Relaxed structures: Y2CuAl7

One point defect at a time was put into Y2CuAl7: Al vacancy (site 1 of 5); Al vacancy (site 2 of 5); Al-on-Y antisite (next to 16 Al). The perfect cell has 30 atoms. Its lattice was held, and the atoms relaxed.

Y2CuAl7 (P4mm), relaxed in r2SCAN (VASP):
{"group": "P4mm", "cell": {"a": 4.142, "c": 10.98}, "sites": [["Al", "1a", 0, 0, 0.5877], ["Al", "1b", 0.5, 0.5, 0.1079], ["Al", "1b", 0.5, 0.5, 0.883], ["Al", "2c", 0, 0.5, 0.2582], ["Al", "2c", 0, 0.5, 0.7372], ["Cu", "1a", 0, 0, 0.3762], ["Y", "1a", 0, 0, 0.9941], ["Y", "1b", 0.5, 0.5, 0.4931]]}

Y2CuAl7 (P4mm), relaxed in PBEsol (VASP):
{"group": "P4mm", "cell": {"a": 4.12, "c": 10.986}, "sites": [["Al", "1a", 0, 0, 0.5863], ["Al", "1b", 0.5, 0.5, 0.1078], ["Al", "1b", 0.5, 0.5, 0.884], ["Al", "2c", 0, 0.5, 0.2589], ["Al", "2c", 0, 0.5, 0.7368], ["Cu", "1a", 0, 0, 0.3764], ["Y", "1a", 0, 0, 0.9941], ["Y", "1b", 0.5, 0.5, 0.4927]]}

A neutral Al vacancy (site 1 of 5) in Y2CuAl7 (P4mm), 30-atom cell, relaxed in r2SCAN (VASP):
{"group": "Cmm2", "cell": {"a": 5.857, "b": 17.572, "c": 10.98}, "sites": [["Al", "2b", 0, 0.5, 0.1086], ["Al", "2b", 0, 0.5, 0.8783], ["Al", "4c", 0.25, 0.25, 0.2578], ["Al", "4c", 0.25, 0.25, 0.7398], ["Al", "4e", 0, 0.1633, 0.8812], ["Al", "4e", 0, 0.1657, 0.1087], ["Al", "4e", 0, 0.3346, 0.59], ["Al", "8f", 0.2352, 0.0785, 0.7275], ["Al", "8f", 0.2466, 0.0818, 0.2625], ["Cu", "2a", 0, 0, 0.3926], ["Cu", "4e", 0, 0.3331, 0.3769], ["Y", "2a", 0, 0, 0.9987], ["Y", "2b", 0, 0.5, 0.4932], ["Y", "4e", 0, 0.1673, 0.4938], ["Y", "4e", 0, 0.3332, 0.9919]]}

A neutral Al vacancy (site 1 of 5) in Y2CuAl7 (P4mm), 30-atom cell, relaxed in PBEsol (VASP):
{"group": "Cmm2", "cell": {"a": 5.826, "b": 17.479, "c": 10.986}, "sites": [["Al", "2b", 0, 0.5, 0.1085], ["Al", "2b", 0, 0.5, 0.8787], ["Al", "4c", 0.25, 0.25, 0.2578], ["Al", "4c", 0.25, 0.25, 0.7399], ["Al", "4e", 0, 0.1624, 0.8817], ["Al", "4e", 0, 0.165, 0.1083], ["Al", "4e", 0, 0.334, 0.5882], ["Al", "8f", 0.2349, 0.0782, 0.7249], ["Al", "8f", 0.2448, 0.0812, 0.2646], ["Cu", "2a", 0, 0, 0.4004], ["Cu", "4e", 0, 0.3332, 0.3764], ["Y", "2a", 0, 0, 0.9982], ["Y", "2b", 0, 0.5, 0.4937], ["Y", "4e", 0, 0.1675, 0.4933], ["Y", "4e", 0, 0.3328, 0.9918]]}

A neutral Al vacancy (site 2 of 5) in Y2CuAl7 (P4mm), 30-atom cell, relaxed in r2SCAN (VASP):
{"group": "Cmm2", "cell": {"a": 5.857, "b": 17.572, "c": 10.98}, "sites": [["Al", "2a", 0, 0, 0.5878], ["Al", "2b", 0, 0.5, 0.9216], ["Al", "4c", 0.25, 0.25, 0.2578], ["Al", "4c", 0.25, 0.25, 0.7352], ["Al", "4e", 0, 0.1644, 0.1091], ["Al", "4e", 0, 0.1666, 0.8812], ["Al", "4e", 0, 0.3355, 0.5865], ["Al", "8f", 0.2397, 0.4202, 0.2478], ["Al", "8f", 0.2406, 0.4201, 0.7443], ["Cu", "2a", 0, 0, 0.3716], ["Cu", "4e", 0, 0.3357, 0.3731], ["Y", "2a", 0, 0, 0.9936], ["Y", "2b", 0, 0.5, 0.4881], ["Y", "4e", 0, 0.1666, 0.4906], ["Y", "4e", 0, 0.3305, 0.9961]]}

A neutral Al vacancy (site 2 of 5) in Y2CuAl7 (P4mm), 30-atom cell, relaxed in PBEsol (VASP):
{"group": "Cmm2", "cell": {"a": 5.826, "b": 17.479, "c": 10.986}, "sites": [["Al", "2a", 0, 0, 0.5867], ["Al", "2b", 0, 0.5, 0.9351], ["Al", "4c", 0.25, 0.25, 0.2586], ["Al", "4c", 0.25, 0.25, 0.7339], ["Al", "4e", 0, 0.1652, 0.1081], ["Al", "4e", 0, 0.1668, 0.8815], ["Al", "4e", 0, 0.3363, 0.5852], ["Al", "8f", 0.2388, 0.4207, 0.2455], ["Al", "8f", 0.2389, 0.4207, 0.7461], ["Cu", "2a", 0, 0, 0.3709], ["Cu", "4e", 0, 0.3365, 0.3727], ["Y", "2a", 0, 0, 0.9934], ["Y", "2b", 0, 0.5, 0.4872], ["Y", "4e", 0, 0.1668, 0.4905], ["Y", "4e", 0, 0.33, 0.9949]]}

A neutral Al-on-Y antisite (next to 16 Al) in Y2CuAl7 (P4mm), 30-atom cell, relaxed in r2SCAN (VASP):
{"group": "Cmm2", "cell": {"a": 5.857, "b": 17.572, "c": 10.98}, "sites": [["Al", "2a", 0, 0, 0.0774], ["Al", "2a", 0, 0, 0.5804], ["Al", "2b", 0, 0.5, 0.1044], ["Al", "2b", 0, 0.5, 0.8795], ["Al", "4c", 0.25, 0.25, 0.2513], ["Al", "4c", 0.25, 0.25, 0.7398], ["Al", "4e", 0, 0.1594, 0.88], ["Al", "4e", 0, 0.1627, 0.1054], ["Al", "4e", 0, 0.3324, 0.5869], ["Al", "8f", 0.2435, 0.4151, 0.2592], ["Al", "8f", 0.2489, 0.418, 0.7304], ["Cu", "2a", 0, 0, 0.3694], ["Cu", "4e", 0, 0.3302, 0.3759], ["Y", "2b", 0, 0.5, 0.4893], ["Y", "4e", 0, 0.1669, 0.4894], ["Y", "4e", 0, 0.3295, 0.9909]]}

A neutral Al-on-Y antisite (next to 16 Al) in Y2CuAl7 (P4mm), 30-atom cell, relaxed in PBEsol (VASP):
{"group": "Cmm2", "cell": {"a": 5.826, "b": 17.479, "c": 10.986}, "sites": [["Al", "2a", 0, 0, 0.0454], ["Al", "2a", 0, 0, 0.5826], ["Al", "2b", 0, 0.5, 0.106], ["Al", "2b", 0, 0.5, 0.882], ["Al", "4c", 0.25, 0.25, 0.254], ["Al", "4c", 0.25, 0.25, 0.7411], ["Al", "4e", 0, 0.1587, 0.8827], ["Al", "4e", 0, 0.1636, 0.1067], ["Al", "4e", 0, 0.332, 0.586], ["Al", "8f", 0.2475, 0.4161, 0.2594], ["Al", "8f", 0.248, 0.4176, 0.7312], ["Cu", "2a", 0, 0, 0.3738], ["Cu", "4e", 0, 0.3316, 0.376], ["Y", "2b", 0, 0.5, 0.4893], ["Y", "4e", 0, 0.1665, 0.4896], ["Y", "4e", 0, 0.3298, 0.9923]]}
